Relaxed structures: Ru(0001) on Ta2C(01−12) (anti-CdI2 structure)

The metal film is strained to fit the substrate, and the learned potential PET-MAD placed it. DFT then relaxed the substrate's upper half and the film's two nearest planes, with the rest of the film rigid.

The substrate's slab alone (20 C and 40 Ta atoms), relaxed in r2SCAN+rVV10:
60
Lattice="0 7.2948 0 -12.4113 0 0 0 0 27.0949" pbc="T T F"
Ta -10.859 5.422 5.5
Ta -7.756 5.422 5.5
Ta -4.653 5.422 5.5
Ta -1.55 5.422 5.5
C -9.307 3.929 5.597
C -6.204 3.929 5.597
C -3.102 3.929 5.597
C 0.001 3.929 5.597
Ta -10.858 2.494 6.101
Ta -7.756 2.494 6.101
Ta -4.653 2.494 6.101
Ta -1.55 2.494 6.101
Ta -9.308 0.162 7.157
Ta -6.205 0.162 7.157
Ta -3.102 0.162 7.157
Ta 0.001 0.162 7.157
C -10.859 5.945 7.527
C -7.756 5.945 7.527
C -4.653 5.945 7.527
C -1.551 5.945 7.527
Ta -9.308 4.449 7.847
Ta -6.205 4.449 7.847
Ta -3.102 4.449 7.847
Ta 0.001 4.449 7.847
Ta -10.86 2.131 8.99
Ta -7.757 2.131 8.99
Ta -4.654 2.131 8.99
Ta -1.551 2.131 8.99
C -9.308 0.624 9.308
C -6.206 0.624 9.308
C -3.103 0.624 9.308
C 0 0.624 9.308
Ta -10.86 6.411 9.625
Ta -7.757 6.411 9.625
Ta -4.654 6.411 9.625
Ta -1.551 6.411 9.625
Ta -9.308 4.094 10.77
Ta -6.205 4.094 10.77
Ta -3.102 4.094 10.77
Ta 0.001 4.094 10.77
C -10.859 2.598 11.089
C -7.756 2.598 11.089
C -4.653 2.598 11.089
C -1.551 2.598 11.089
Ta -9.308 1.086 11.457
Ta -6.205 1.086 11.457
Ta -3.102 1.086 11.457
Ta 0 1.086 11.457
Ta -10.858 6.049 12.517
Ta -7.755 6.049 12.517
Ta -4.652 6.049 12.517
Ta -1.55 6.049 12.517
C -12.41 4.615 13.02
C -9.307 4.615 13.02
C -6.204 4.615 13.02
C -3.101 4.615 13.02
Ta -10.859 3.12 13.115
Ta -7.756 3.12 13.115
Ta -4.653 3.12 13.115
Ta -1.55 3.12 13.115

The strained film alone (56 Ru atoms), relaxed in r2SCAN+rVV10:
56
Lattice="0 7.2948 0 -12.4113 0 0 0 0 27.0949" pbc="T T F"
Ru -2.758 0.471 15.39
Ru -5.417 0.992 15.39
Ru -8.077 1.513 15.39
Ru -10.736 2.034 15.39
Ru -0.984 2.555 15.39
Ru -3.644 3.076 15.39
Ru -6.304 3.597 15.39
Ru -8.963 4.118 15.39
Ru -11.623 4.639 15.39
Ru -1.871 5.16 15.39
Ru -4.53 5.681 15.39
Ru -7.19 6.202 15.39
Ru -9.85 6.723 15.39
Ru -0.098 7.244 15.39
Ru -11.027 0.478 17.422
Ru -1.275 0.999 17.422
Ru -3.934 1.52 17.422
Ru -6.594 2.041 17.422
Ru -9.253 2.562 17.422
Ru -11.913 3.083 17.422
Ru -2.161 3.604 17.422
Ru -4.821 4.125 17.422
Ru -7.48 4.646 17.422
Ru -10.14 5.167 17.422
Ru -0.388 5.688 17.422
Ru -3.048 6.21 17.422
Ru -5.707 6.73 17.422
Ru -8.367 7.252 17.422
Ru -2.757 0.478 19.53
Ru -5.417 0.999 19.53
Ru -8.076 1.52 19.53
Ru -10.736 2.041 19.53
Ru -0.984 2.562 19.53
Ru -3.644 3.083 19.53
Ru -6.303 3.604 19.53
Ru -8.963 4.125 19.53
Ru -11.623 4.646 19.53
Ru -1.871 5.168 19.53
Ru -4.53 5.689 19.53
Ru -7.19 6.21 19.53
Ru -9.85 6.731 19.53
Ru -0.098 7.252 19.53
Ru -11.032 0.478 21.657
Ru -1.28 0.999 21.657
Ru -3.939 1.52 21.657
Ru -6.599 2.041 21.657
Ru -9.258 2.562 21.657
Ru -11.918 3.083 21.657
Ru -2.166 3.604 21.657
Ru -4.826 4.125 21.657
Ru -7.485 4.646 21.657
Ru -10.145 5.168 21.657
Ru -0.393 5.689 21.657
Ru -3.053 6.21 21.657
Ru -5.712 6.731 21.657
Ru -8.372 7.252 21.657
